Relaxed structures: P42/n Hf3Ge(100) on Fm-3m Au(100)

2 cells of Hf3Ge(100) on 13 of Au(100), with [010] along [015]; the film is strained by −2.8% and −3.7% in the plane and +2.7% along its normal. The learned potential PET-MAD placed the film on the substrate, for up to three pairs of terminations. DFT then relaxed up to 6 Å on each side of the interface, with the rest of the substrate held and the rest of the film rigid, and the same atoms of each slab alone.

The interface (78 Au, 24 Ge and 72 Hf atoms), relaxed in r2SCAN+rVV10:
174
Lattice="-8.722 -5.8147 0 5.8147 -8.722 0 0 0 43.2" pbc="T T F"
Au -1.451 -13.089 7.512
Au -4.358 -10.182 7.512
Au -1.451 -10.182 7.512
Au 1.456 -10.182 7.512
Au -7.266 -7.274 7.512
Au -4.358 -7.274 7.512
Au -1.451 -7.274 7.512
Au 1.456 -7.274 7.512
Au 4.364 -7.274 7.512
Au -4.358 -4.367 7.512
Au -1.451 -4.367 7.512
Au 1.456 -4.367 7.512
Au -1.451 -1.46 7.512
Au -2.906 -11.637 9.549
Au 0.001 -11.637 9.549
Au -5.814 -8.729 9.549
Au -2.906 -8.729 9.549
Au 0.001 -8.729 9.549
Au 2.908 -8.729 9.549
Au -5.814 -5.822 9.549
Au -2.906 -5.822 9.549
Au 0.001 -5.822 9.549
Au 2.908 -5.822 9.549
Au -2.906 -2.915 9.549
Au 0.001 -2.915 9.549
Au 0.001 -0.007 9.549
Au -1.447 -13.08 11.617
Au -4.354 -10.173 11.617
Au -1.447 -10.173 11.617
Au 1.46 -10.173 11.617
Au -7.262 -7.265 11.617
Au -4.354 -7.265 11.617
Au -1.447 -7.265 11.617
Au 1.46 -7.265 11.617
Au 4.368 -7.265 11.617
Au -4.354 -4.358 11.617
Au -1.447 -4.358 11.617
Au 1.46 -4.358 11.617
Au -1.447 -1.451 11.617
Au 0.017 -11.696 13.62
Au 0.082 -8.643 13.646
Au -5.956 -5.946 13.636
Au -2.902 -5.867 13.641
Au 2.934 -5.754 13.632
Au -2.846 -2.964 13.639
Au 0.03 -2.815 13.643
Au -2.929 -14.502 13.717
Au -2.893 -11.588 13.689
Au -5.734 -8.692 13.744
Au -2.923 -8.683 13.733
Au 2.924 -8.729 13.705
Au -0.012 -5.769 13.662
Au -1.301 -10.106 15.506
Au -4.542 -4.711 15.505
Au 1.577 -10.375 15.588
Au 1.42 -4.205 15.586
Au 4.288 -7.165 15.669
Au 1.544 -7.031 15.732
Au -1.453 -4.285 15.714
Au -1.494 -13.067 15.836
Au -1.483 -7.146 15.762
Au -1.26 -1.424 15.802
Au -4.35 -10.226 15.943
Au -4.295 -7.461 16.18
Au -7.21 -7.176 16.219
Au 0.296 -8.744 17.403
Au -3.378 -3.541 17.532
Au -2.34 -11.093 17.748
Au 0.058 -5.489 17.72
Au -3.304 -13.916 17.903
Au -6.158 -9.231 17.894
Au 2.962 -9.621 17.997
Au -5.533 -5.562 18.029
Au -2.289 -8.403 18.195
Au -0.713 -2.936 18.643
Au 2.238 -7.064 18.683
Au 0.274 -10.997 18.977
Au -2.823 -5.832 18.978
Hf -4.554 -11.202 19.317
Hf -7.488 -7.027 19.334
Hf -1.614 -12.775 19.781
Hf -4.492 -8.181 19.758
Hf -0.226 -7.261 19.929
Hf 1.395 -4.425 20.195
Hf -3.027 -2.859 20.163
Hf 4.322 -8.762 20.329
Hf -2.127 -9.903 20.703
Ge 1.552 -9.198 20.754
Hf -5.055 -5.501 20.844
Ge -1.268 -4.865 20.799
Ge -3.574 -12.262 21.637
Ge -6.48 -7.924 21.662
Hf -2.546 -7.055 21.738
Hf 0.366 -11.415 21.798
Hf 2.369 -6.905 21.858
Hf -0.505 -2.565 21.882
Hf -4.921 -10.042 22.31
Hf -7.831 -5.695 22.368
Hf -0.153 -8.706 22.891
Hf -3.03 -4.361 22.935
Hf 2.955 -9.841 23.016
Hf 0.069 -5.509 23.034
Ge -2.74 -8.995 23.545
Ge -5.638 -4.631 23.587
Hf -1.889 -11.502 23.7
Hf -4.781 -7.144 23.701
Hf 4.438 -7.285 24.237
Hf 1.534 -2.923 24.255
Ge 2.455 -5.51 24.406
Ge -0.463 -1.157 24.423
Hf 1.124 -11.104 24.975
Hf -1.781 -6.747 24.962
Hf 1.289 -7.862 25.2
Hf -1.619 -3.501 25.2
Hf -4.408 -9.725 25.559
Hf -7.315 -5.364 25.559
Hf -1.354 -9.462 26.007
Hf -4.261 -5.101 26.007
Ge -2.874 -11.818 26.28
Ge -5.781 -7.457 26.28
Hf 3.591 -9.325 26.457
Hf 0.683 -4.964 26.457
Hf 3.254 -6.353 27.155
Hf 0.347 -1.992 27.155
Ge 0.996 -9.682 27.325
Ge -1.911 -5.321 27.325
Hf -0.525 -12.035 27.6
Hf -3.432 -7.674 27.6
Hf -0.378 -7.415 28.044
Hf -3.285 -3.054 28.044
Hf -3.163 -13.638 28.407
Hf -6.071 -9.277 28.407
Hf -2.985 -10.414 28.661
Hf -5.892 -6.053 28.661
Ge 1.491 -5.788 29.141
Ge -1.417 -1.427 29.141
Hf 2.396 -8.374 29.32
Hf -0.511 -4.013 29.32
Hf -0.048 -10.012 29.874
Hf -2.956 -5.651 29.874
Ge -2.086 -8.178 30.059
Ge -4.994 -3.816 30.059
Hf -4.793 -11.668 30.544
Hf -7.7 -7.307 30.544
Hf -1.773 -12.732 30.81
Hf -4.68 -8.371 30.81
Hf 0.121 -7.081 31.158
Hf -2.786 -2.72 31.158
Hf 4.488 -8.737 31.643
Hf 1.581 -4.376 31.643
Ge 1.701 -9.216 31.816
Ge -1.206 -4.855 31.816
Hf -2.255 -10.022 32.062
Hf -5.162 -5.661 32.062
Hf 0.35 -11.468 32.736
Hf -2.558 -7.107 32.736
Ge -3.518 -12.312 32.984
Ge -6.426 -7.951 32.984
Hf 2.428 -6.978 33.145
Hf -0.48 -2.617 33.145
Hf -4.838 -10.081 33.847
Hf -0.129 -8.719 33.829
Hf -7.746 -5.72 33.847
Hf -3.037 -4.358 33.829
Hf 2.876 -9.94 34.129
Hf -0.031 -5.579 34.129
Hf -1.817 -11.383 34.884
Ge -2.631 -8.832 34.877
Hf -4.725 -7.022 34.884
Ge -5.539 -4.471 34.877
Hf 4.289 -7.316 35.404
Hf 1.382 -2.955 35.404
Ge 2.235 -5.534 35.66
Ge -0.672 -1.173 35.66

The strained slab of P42/n Hf3Ge(100) alone (24 Ge and 72 Hf atoms), relaxed in r2SCAN+rVV10:
96
Lattice="-8.722 -5.8147 0 5.8147 -8.722 0 0 0 30.24" pbc="T T F"
Hf -4.721 -11.373 7.085
Hf -7.628 -7.012 7.085
Hf -1.68 -12.776 7.287
Hf -4.588 -8.415 7.287
Hf -0.049 -7.248 7.618
Hf -2.956 -2.887 7.618
Hf 4.371 -8.72 7.897
Hf 1.464 -4.359 7.897
Ge 1.646 -9.268 8.028
Ge -1.262 -4.907 8.029
Hf -2.178 -9.931 8.31
Hf -5.086 -5.57 8.31
Hf 0.354 -11.452 9.113
Hf -2.554 -7.091 9.113
Ge -3.538 -12.283 9.266
Ge -6.445 -7.922 9.266
Hf 2.384 -6.949 9.352
Hf -0.523 -2.588 9.352
Hf -4.909 -10.06 9.905
Hf -7.817 -5.699 9.905
Hf -0.112 -8.743 10.323
Hf -3.02 -4.382 10.323
Hf 2.973 -9.935 10.451
Hf 0.066 -5.574 10.451
Ge -2.708 -8.965 11.057
Ge -5.615 -4.604 11.057
Hf -1.839 -11.481 11.232
Hf -4.746 -7.12 11.232
Hf 4.421 -7.308 11.777
Hf 1.514 -2.947 11.777
Ge 2.433 -5.529 11.925
Ge -0.474 -1.168 11.925
Hf 1.133 -11.093 12.453
Hf -1.774 -6.732 12.453
Hf 1.282 -7.873 12.699
Hf -1.625 -3.512 12.699
Hf -4.415 -9.735 13.057
Hf -7.322 -5.374 13.057
Hf -1.361 -9.473 13.506
Hf -4.268 -5.112 13.506
Ge -2.881 -11.829 13.779
Ge -5.788 -7.468 13.779
Hf 3.584 -9.336 13.956
Hf 0.676 -4.975 13.956
Hf 3.247 -6.363 14.654
Hf 0.34 -2.002 14.654
Ge 0.989 -9.692 14.823
Ge -1.918 -5.331 14.823
Hf -0.531 -12.046 15.098
Hf -3.439 -7.684 15.098
Hf -0.385 -7.426 15.543
Hf -3.292 -3.064 15.543
Hf -3.17 -13.648 15.905
Hf -6.077 -9.287 15.905
Hf -2.992 -10.424 16.159
Hf -5.899 -6.063 16.159
Ge 1.484 -5.798 16.639
Ge -1.423 -1.437 16.639
Hf 2.389 -8.385 16.819
Hf -0.518 -4.024 16.819
Hf -0.055 -10.022 17.373
Hf -2.962 -5.661 17.373
Ge -2.093 -8.188 17.558
Ge -5 -3.827 17.558
Hf -4.8 -11.678 18.043
Hf -7.707 -7.317 18.043
Hf -1.78 -12.742 18.309
Hf -4.687 -8.381 18.309
Hf 0.114 -7.091 18.657
Hf -2.793 -2.73 18.657
Hf 4.481 -8.747 19.142
Hf 1.574 -4.386 19.142
Ge 1.694 -9.226 19.315
Ge -1.213 -4.865 19.315
Hf -2.262 -10.033 19.56
Hf -5.169 -5.672 19.56
Hf 0.343 -11.479 20.234
Hf -2.564 -7.118 20.234
Ge -3.525 -12.322 20.483
Ge -6.432 -7.962 20.483
Hf 2.421 -6.988 20.644
Hf -0.487 -2.627 20.644
Hf -4.845 -10.091 21.346
Hf -0.136 -8.73 21.328
Hf -7.752 -5.73 21.346
Hf -3.043 -4.369 21.328
Hf 2.869 -9.95 21.628
Hf -0.038 -5.589 21.628
Hf -1.824 -11.394 22.383
Ge -2.638 -8.842 22.376
Hf -4.731 -7.033 22.383
Ge -5.546 -4.481 22.376
Hf 4.282 -7.326 22.902
Hf 1.375 -2.965 22.902
Ge 2.229 -5.545 23.158
Ge -0.679 -1.184 23.158

The interface (78 Au, 24 Ge and 72 Hf atoms), relaxed in r2SCAN+rVV10:
174
Lattice="-8.722 -5.8147 0 5.8147 -8.722 0 0 0 43.2" pbc="T T F"
Au -1.451 -13.089 7.59
Au -4.358 -10.182 7.59
Au -1.451 -10.182 7.59
Au 1.456 -10.182 7.59
Au -7.266 -7.274 7.59
Au -4.358 -7.274 7.59
Au -1.451 -7.274 7.59
Au 1.456 -7.274 7.59
Au 4.364 -7.274 7.59
Au -4.358 -4.367 7.59
Au -1.451 -4.367 7.59
Au 1.456 -4.367 7.59
Au -1.451 -1.46 7.59
Au -2.906 -11.637 9.627
Au 0.001 -11.637 9.627
Au -5.814 -8.729 9.627
Au -2.906 -8.729 9.627
Au 0.001 -8.729 9.627
Au 2.908 -8.729 9.627
Au -5.814 -5.822 9.627
Au -2.906 -5.822 9.627
Au 0.001 -5.822 9.627
Au 2.908 -5.822 9.627
Au -2.906 -2.915 9.627
Au 0.001 -2.915 9.627
Au 0.001 -0.007 9.627
Au -1.447 -13.08 11.694
Au -4.354 -10.173 11.694
Au -1.447 -10.173 11.694
Au 1.46 -10.173 11.694
Au -7.262 -7.265 11.694
Au -4.354 -7.265 11.694
Au -1.447 -7.265 11.694
Au 1.46 -7.265 11.694
Au 4.368 -7.265 11.694
Au -4.354 -4.358 11.694
Au -1.447 -4.358 11.694
Au 1.46 -4.358 11.694
Au -1.447 -1.451 11.694
Au -2.835 -11.65 13.699
Au 5.722 -8.655 13.671
Au -2.88 -8.633 13.749
Au -0.003 -5.861 13.688
Au -0.062 -2.984 13.728
Au -2.959 -2.929 13.728
Au 0.043 -11.636 13.774
Au -5.77 -8.748 13.776
Au 0.063 -8.737 13.752
Au 2.887 -8.74 13.772
Au 2.915 -5.855 13.778
Au -5.707 -5.798 13.758
Au -2.812 -5.734 13.806
Au -7.422 -7.158 15.454
Au -4.164 -10.327 15.647
Au -1.359 -10.051 15.715
Au 1.195 -4.543 15.729
Au -1.674 -1.637 15.731
Au -1.436 -13.021 15.816
Au 1.566 -7.446 15.908
Au -1.194 -7.16 15.879
Au -4.276 -4.243 15.879
Au 4.442 -7.502 16.002
Au -3.897 -7.083 15.953
Au 1.385 -10.192 16.17
Au -1.404 -4.376 16.627
Au -5.788 -8.683 16.982
Au -5.94 -5.975 17.614
Au 2.877 -5.772 17.671
Au -2.622 -11.358 17.75
Au -0.073 -1.37 17.817
Au -0.454 -9.466 18.303
Au 0.061 -6.768 18.327
Au -2.829 -2.449 18.344
Au -3.374 -5.204 18.439
Au -2.753 -7.891 18.614
Au 0.204 -12.101 18.709
Au 3.657 -8.377 18.717
Au 0.817 -4.033 18.676
Hf -2.106 -13.732 19.324
Hf -4.929 -9.412 19.402
Ge -4.134 -11.912 19.73
Ge -6.993 -7.551 19.671
Hf 1.571 -9.464 20.191
Hf -1.269 -5.034 20.175
Hf 1.921 -6.319 20.339
Hf -0.991 -1.94 20.388
Hf -1.824 -10.711 20.471
Hf -4.762 -6.407 20.492
Hf -0.803 -7.918 20.864
Hf -3.698 -3.613 20.947
Ge -6.33 -4.228 21.429
Ge -3.372 -8.575 21.477
Hf 4.384 -7.955 21.623
Hf 1.475 -3.583 21.611
Hf -7.577 -6.501 22.245
Hf -4.646 -10.857 22.258
Ge 2.915 -10.177 22.424
Ge 0.028 -5.813 22.415
Hf 0.168 -10.681 22.741
Hf -2.713 -6.298 22.735
Hf 1.602 -7.935 23.077
Hf -1.294 -3.576 23.087
Hf -2.26 -12.541 23.541
Hf -5.163 -8.17 23.533
Hf -2.14 -9.152 23.811
Hf -5.05 -4.797 23.768
Ge 3.848 -6.877 24.253
Ge 0.947 -2.513 24.255
Hf 4.718 -9.404 24.413
Hf 1.814 -5.042 24.411
Hf 2.283 -11.015 24.988
Hf -0.624 -6.654 24.988
Ge 0.279 -9.241 25.172
Ge -2.628 -4.88 25.172
Hf -3.954 -10.432 25.651
Hf -6.861 -6.071 25.651
Hf -0.872 -11.574 25.903
Hf -3.78 -7.213 25.903
Hf 2.153 -7.622 26.262
Hf -0.754 -3.26 26.262
Hf -3.515 -13.174 26.71
Hf -6.422 -8.813 26.71
Ge 3.687 -9.715 26.983
Ge 0.78 -5.354 26.983
Hf -1.478 -8.676 27.16
Hf -4.385 -4.315 27.16
Hf 1.093 -10.065 27.858
Hf -1.814 -5.704 27.858
Ge -4.072 -9.032 28.028
Ge -6.98 -4.671 28.028
Hf 3.129 -5.571 28.303
Hf 0.222 -1.21 28.303
Hf -2.539 -11.127 28.747
Hf -5.446 -6.766 28.747
Hf 0.49 -7.173 29.109
Hf -2.417 -2.812 29.109
Hf 3.576 -8.311 29.364
Hf 0.669 -3.95 29.364
Ge -0.67 -9.499 29.844
Ge -3.578 -5.138 29.844
Hf 0.235 -12.086 30.023
Hf -2.672 -7.725 30.023
Hf -2.231 -13.715 30.57
Hf -5.138 -9.354 30.57
Ge -4.275 -11.883 30.747
Ge -7.182 -7.522 30.747
Hf 1.752 -9.525 31.3
Hf -1.155 -5.164 31.3
Hf 1.867 -6.287 31.534
Hf -1.041 -1.926 31.534
Hf -2.051 -10.794 31.873
Hf -4.958 -6.433 31.873
Hf -0.6 -8.109 32.341
Hf -3.508 -3.748 32.341
Ge -3.391 -8.566 32.517
Ge -6.299 -4.205 32.517
Hf 4.312 -7.908 32.766
Hf 1.405 -3.547 32.766
Hf -4.714 -10.801 33.45
Hf -7.621 -6.44 33.45
Ge 2.992 -10.201 33.754
Ge 0.085 -5.84 33.754
Hf 0.296 -10.719 33.891
Hf -2.611 -6.358 33.891
Hf 1.661 -7.953 34.296
Hf -1.246 -3.592 34.296
Hf -2.307 -12.406 34.569
Hf -5.215 -8.045 34.569
Hf -2.094 -9.322 34.717
Hf -5.002 -4.96 34.717
Hf 4.74 -9.184 35.516
Hf 1.832 -4.823 35.516
Ge 3.782 -6.738 35.598
Ge 0.875 -2.377 35.598

The strained slab of P42/n Hf3Ge(100) alone (24 Ge and 72 Hf atoms), relaxed in r2SCAN+rVV10:
96
Lattice="-8.722 -5.8147 0 5.8147 -8.722 0 0 0 30.24" pbc="T T F"
Ge -4.18 -12.004 6.993
Ge -7.086 -7.642 6.993
Hf -2.21 -13.897 7.113
Hf -5.117 -9.536 7.113
Hf 1.78 -9.363 7.912
Hf -1.128 -5.002 7.912
Hf 1.93 -6.332 8.022
Hf -0.977 -1.971 8.023
Hf -2.057 -10.822 8.336
Hf -4.963 -6.461 8.335
Hf -0.673 -8.046 8.727
Hf -3.58 -3.685 8.729
Ge -0.452 -12.898 8.854
Ge -3.36 -8.537 8.856
Hf 4.345 -7.909 9.176
Hf 1.437 -3.548 9.176
Hf -4.704 -10.829 9.856
Hf -7.611 -6.468 9.856
Ge 3.027 -10.195 10.095
Ge 0.119 -5.835 10.095
Hf 0.245 -10.629 10.241
Hf -2.662 -6.268 10.241
Hf 1.675 -7.962 10.732
Hf -1.232 -3.601 10.733
Hf -2.245 -12.463 11.095
Hf -5.153 -8.102 11.095
Hf -2.096 -9.252 11.285
Hf -5.003 -4.891 11.285
Ge 3.88 -6.845 11.863
Ge 0.973 -2.483 11.862
Hf 4.745 -9.369 12.046
Hf 1.838 -5.008 12.046
Hf 2.293 -11.011 12.597
Hf -0.615 -6.649 12.597
Ge 0.289 -9.237 12.781
Ge -2.618 -4.876 12.781
Hf -3.944 -10.427 13.26
Hf -6.851 -6.066 13.26
Hf -0.862 -11.569 13.511
Hf -3.77 -7.208 13.511
Hf 2.163 -7.617 13.87
Hf -0.744 -3.256 13.87
Hf -3.505 -13.169 14.319
Hf -6.412 -8.809 14.319
Ge 3.697 -9.711 14.592
Ge 0.79 -5.35 14.592
Hf -1.468 -8.672 14.769
Hf -4.375 -4.31 14.769
Hf 1.103 -10.06 15.467
Hf -1.804 -5.699 15.467
Ge -4.062 -9.028 15.636
Ge -6.97 -4.667 15.636
Hf 3.139 -5.566 15.911
Hf 0.232 -1.206 15.911
Hf -2.529 -11.122 16.356
Hf -5.436 -6.761 16.356
Hf 0.5 -7.169 16.718
Hf -2.407 -2.808 16.718
Hf 3.586 -8.306 16.972
Hf 0.679 -3.945 16.972
Ge -0.66 -9.495 17.452
Ge -3.568 -5.134 17.452
Hf 0.245 -12.081 17.632
Hf -2.663 -7.72 17.632
Hf -2.221 -13.71 18.179
Hf -5.129 -9.349 18.179
Ge -4.265 -11.879 18.355
Ge -7.172 -7.518 18.355
Hf 1.762 -9.521 18.909
Hf -1.146 -5.16 18.909
Hf 1.876 -6.282 19.143
Hf -1.031 -1.921 19.143
Hf -2.041 -10.79 19.482
Hf -4.948 -6.429 19.482
Hf -0.59 -8.105 19.949
Hf -3.498 -3.744 19.949
Ge -3.381 -8.561 20.125
Ge -6.289 -4.2 20.125
Hf 4.322 -7.903 20.374
Hf 1.414 -3.542 20.374
Hf -4.704 -10.797 21.059
Hf -7.611 -6.436 21.059
Ge 3.002 -10.197 21.362
Ge 0.094 -5.836 21.362
Hf 0.306 -10.715 21.499
Hf -2.601 -6.354 21.499
Hf 1.671 -7.949 21.904
Hf -1.237 -3.588 21.904
Hf -2.297 -12.401 22.178
Hf -5.205 -8.04 22.178
Hf -2.085 -9.317 22.325
Hf -4.992 -4.956 22.325
Hf 4.75 -9.179 23.125
Hf 1.842 -4.818 23.125
Ge 3.792 -6.734 23.207
Ge 0.884 -2.373 23.207

The interface (78 Au, 24 Ge and 72 Hf atoms), relaxed in r2SCAN+rVV10:
174
Lattice="-8.722 -5.8147 0 5.8147 -8.722 0 0 0 40.96" pbc="T T F"
Au -1.451 -13.089 6.557
Au -4.358 -10.182 6.557
Au -1.451 -10.182 6.557
Au 1.456 -10.182 6.557
Au -7.266 -7.274 6.557
Au -4.358 -7.274 6.557
Au -1.451 -7.274 6.557
Au 1.456 -7.274 6.557
Au 4.364 -7.274 6.557
Au -4.358 -4.367 6.557
Au -1.451 -4.367 6.557
Au 1.456 -4.367 6.557
Au -1.451 -1.46 6.557
Au -2.906 -11.637 8.594
Au 0.001 -11.637 8.594
Au -5.814 -8.729 8.594
Au -2.906 -8.729 8.594
Au 0.001 -8.729 8.594
Au 2.908 -8.729 8.594
Au -5.814 -5.822 8.594
Au -2.906 -5.822 8.594
Au 0.001 -5.822 8.594
Au 2.908 -5.822 8.594
Au -2.906 -2.915 8.594
Au 0.001 -2.915 8.594
Au 0.001 -0.007 8.594
Au -1.447 -13.08 10.662
Au -4.354 -10.173 10.662
Au -1.447 -10.173 10.662
Au 1.46 -10.173 10.662
Au -7.262 -7.265 10.662
Au -4.354 -7.265 10.662
Au -1.447 -7.265 10.662
Au 1.46 -7.265 10.662
Au 4.368 -7.265 10.662
Au -4.354 -4.358 10.662
Au -1.447 -4.358 10.662
Au 1.46 -4.358 10.662
Au -1.447 -1.451 10.662
Au 0.03 -8.671 12.649
Au -2.857 -11.672 12.682
Au 0.118 -11.63 12.692
Au 2.931 -8.779 12.682
Au -5.81 -8.74 12.741
Au -2.93 -8.67 12.743
Au 2.826 -5.862 12.67
Au -8.697 -5.798 12.728
Au -5.81 -5.759 12.696
Au -0.064 -5.791 12.712
Au -2.89 -5.767 12.768
Au -2.832 -2.938 12.751
Au 0.042 -2.931 12.752
Au -1.312 -10.128 14.537
Au -4.418 -10.417 14.591
Au 4.243 -7.325 14.749
Au -7.185 -7.21 14.683
Au -4.408 -7.058 14.733
Au -1.423 -1.45 14.749
Au 1.472 -7.429 14.759
Au -1.253 -12.878 14.874
Au 1.569 -10.158 14.864
Au -1.309 -7.127 14.874
Au 1.243 -4.623 14.857
Au -4.316 -4.225 14.951
Au -1.554 -4.343 15.086
Au -2.985 -8.826 16.222
Au -2.842 -14.332 16.532
Au -5.788 -9.172 16.589
Au 0.198 -2.721 16.751
Au -0.121 -10.645 16.973
Au -3.254 -5.834 17.068
Au -2.62 -2.383 17.126
Au 1.007 -6.405 17.198
Au -4.282 -11.862 17.293
Au -6.182 -6.5 17.448
Au -1.378 -7.744 18.204
Hf -1.413 -12.782 18.31
Ge -2.388 -10.22 18.253
Au 1.883 -8.95 18.281
Au -0.907 -4.738 18.348
Ge -4.469 -3.835 18.263
Hf -4.235 -8.099 18.608
Hf 4.673 -8.722 18.918
Hf 1.881 -4.252 18.931
Ge 2.849 -6.717 19.289
Ge -0.121 -2.403 19.32
Hf -0.002 -10.155 19.839
Hf -2.85 -5.702 19.954
Hf 0.284 -6.944 20.113
Hf -2.715 -2.654 20.056
Hf -3.688 -11.423 20.263
Hf -6.65 -7.1 20.267
Hf -5.323 -4.397 20.839
Ge -2.254 -13.62 20.895
Hf -2.357 -8.746 20.869
Ge -5.133 -9.246 20.99
Hf 2.674 -8.581 21.276
Hf -0.239 -4.229 21.31
Hf 2.354 -5.682 21.943
Hf -0.599 -1.335 21.931
Ge 1.291 -10.865 22.113
Ge -1.592 -6.507 22.155
Hf -1.496 -11.38 22.349
Hf -4.386 -6.997 22.317
Hf -0.037 -8.652 22.81
Hf -2.959 -4.274 22.802
Hf 4.771 -7.377 23.18
Hf 1.861 -2.992 23.193
Hf -3.819 -9.898 23.398
Hf -6.744 -5.548 23.377
Ge 2.167 -7.532 23.933
Ge -0.742 -3.172 23.936
Hf 3.027 -10.063 24.105
Hf 0.119 -5.702 24.105
Hf 0.578 -11.696 24.661
Hf -2.329 -7.335 24.661
Ge -1.426 -9.922 24.844
Ge -4.333 -5.561 24.844
Hf 3.063 -5.298 25.323
Hf 0.156 -0.937 25.323
Hf -2.577 -12.255 25.575
Hf -5.484 -7.894 25.575
Hf 0.448 -8.303 25.934
Hf -2.459 -3.942 25.934
Hf 3.502 -8.04 26.382
Hf 0.595 -3.679 26.382
Ge 1.982 -10.396 26.655
Ge -0.925 -6.035 26.655
Hf -3.183 -9.357 26.832
Hf -6.09 -4.996 26.832
Hf -0.612 -10.746 27.53
Hf -3.519 -6.385 27.53
Ge -2.87 -14.074 27.7
Ge -5.777 -9.713 27.7
Hf 1.424 -6.252 27.975
Hf -1.483 -1.891 27.975
Hf -4.244 -11.808 28.419
Hf -7.151 -7.447 28.419
Hf -1.214 -7.855 28.782
Hf -4.122 -3.494 28.782
Hf 1.871 -8.992 29.036
Hf -1.036 -4.631 29.036
Ge -2.36 -10.185 29.539
Ge -5.268 -5.824 29.539
Hf -1.446 -12.769 29.693
Hf -4.353 -8.408 29.693
Hf 4.798 -8.591 30.237
Hf 1.891 -4.23 30.237
Ge 2.757 -6.757 30.414
Ge -0.15 -2.396 30.414
Hf 0.028 -10.178 31.008
Hf -2.879 -5.817 31.008
Hf 0.162 -6.981 31.156
Hf -2.746 -2.62 31.156
Hf -3.748 -11.475 31.555
Hf -6.655 -7.114 31.555
Hf -2.31 -8.78 32.108
Hf -5.217 -4.42 32.108
Ge -2.212 -13.624 32.198
Ge -5.12 -9.263 32.198
Hf 2.646 -8.639 32.4
Hf -0.262 -4.278 32.4
Hf 2.276 -5.79 33.15
Hf -0.632 -1.429 33.15
Ge 1.322 -10.803 33.504
Ge -1.586 -6.441 33.504
Hf -1.404 -11.368 33.569
Hf -4.311 -7.007 33.569
Hf 0.126 -8.451 33.876
Hf -2.781 -4.09 33.876
Hf 4.728 -7.277 34.222
Hf 1.82 -2.916 34.222
Hf -3.964 -10.143 34.401
Hf -6.871 -5.782 34.401

The strained slab of P42/n Hf3Ge(100) alone (24 Ge and 72 Hf atoms), relaxed in r2SCAN+rVV10:
96
Lattice="-8.722 -5.8147 0 5.8147 -8.722 0 0 0 30.24" pbc="T T F"
Ge -2.168 -10.063 7.075
Ge -5.076 -5.702 7.075
Hf -1.292 -12.645 7.39
Hf -4.199 -8.284 7.39
Ge 2.796 -6.86 7.846
Ge -0.112 -2.499 7.846
Hf 4.871 -8.675 7.86
Hf 1.964 -4.314 7.86
Hf 0.118 -10.14 8.635
Hf -2.788 -5.779 8.635
Hf 0.256 -7.029 8.849
Hf -2.652 -2.668 8.849
Hf -3.759 -11.43 8.919
Hf -6.666 -7.069 8.919
Hf -2.341 -8.753 9.631
Hf -5.249 -4.392 9.631
Ge -2.19 -13.574 9.791
Ge -5.097 -9.213 9.791
Hf 2.68 -8.613 9.982
Hf -0.228 -4.252 9.982
Hf 2.365 -5.718 10.667
Hf -0.542 -1.357 10.667
Ge 1.334 -10.873 10.911
Ge -1.573 -6.512 10.911
Hf -1.468 -11.363 11.139
Hf -4.376 -7.002 11.138
Hf -0.001 -8.652 11.564
Hf -2.909 -4.291 11.564
Hf 4.799 -7.391 11.928
Hf 1.891 -3.03 11.928
Hf -3.819 -9.851 12.2
Hf -6.726 -5.49 12.2
Ge 2.202 -7.548 12.682
Ge -0.705 -3.187 12.682
Hf 3.066 -10.075 12.867
Hf 0.159 -5.714 12.867
Hf 0.618 -11.708 13.423
Hf -2.29 -7.347 13.423
Ge -1.386 -9.934 13.607
Ge -4.293 -5.573 13.607
Hf 3.103 -5.31 14.086
Hf 0.195 -0.949 14.086
Hf -2.538 -12.267 14.338
Hf -5.445 -7.906 14.338
Hf 0.488 -8.315 14.696
Hf -2.419 -3.954 14.696
Hf 3.542 -8.052 15.145
Hf 0.634 -3.691 15.145
Ge 2.022 -10.408 15.418
Ge -0.886 -6.047 15.418
Hf -3.143 -9.369 15.595
Hf -6.05 -5.008 15.595
Hf -0.572 -10.758 16.293
Hf -3.479 -6.396 16.293
Ge -2.83 -14.086 16.462
Ge -5.738 -9.725 16.462
Hf 1.464 -6.264 16.737
Hf -1.443 -1.903 16.737
Hf -4.204 -11.82 17.182
Hf -7.111 -7.459 17.182
Hf -1.175 -7.867 17.544
Hf -4.082 -3.506 17.544
Hf 1.911 -9.004 17.798
Hf -0.997 -4.643 17.798
Ge -2.321 -10.197 18.301
Ge -5.228 -5.836 18.301
Hf -1.406 -12.781 18.456
Hf -4.314 -8.42 18.456
Hf 4.838 -8.603 18.999
Hf 1.931 -4.242 18.999
Ge 2.797 -6.769 19.176
Ge -0.111 -2.408 19.176
Hf 0.068 -10.189 19.771
Hf -2.84 -5.828 19.771
Hf 0.201 -6.992 19.918
Hf -2.706 -2.631 19.918
Hf -3.708 -11.487 20.317
Hf -6.616 -7.126 20.317
Hf -2.27 -8.792 20.871
Hf -5.177 -4.431 20.871
Ge -2.173 -13.636 20.96
Ge -5.08 -9.275 20.96
Hf 2.685 -8.651 21.162
Hf -0.222 -4.29 21.162
Hf 2.315 -5.802 21.913
Hf -0.592 -1.441 21.913
Hf -1.364 -11.38 22.331
Ge 1.361 -10.814 22.266
Hf -4.272 -7.019 22.331
Ge -1.546 -6.453 22.266
Hf 0.165 -8.463 22.638
Hf -2.742 -4.102 22.638
Hf 4.767 -7.289 22.984
Hf 1.86 -2.928 22.984
Hf -3.925 -10.155 23.163
Hf -6.832 -5.794 23.163
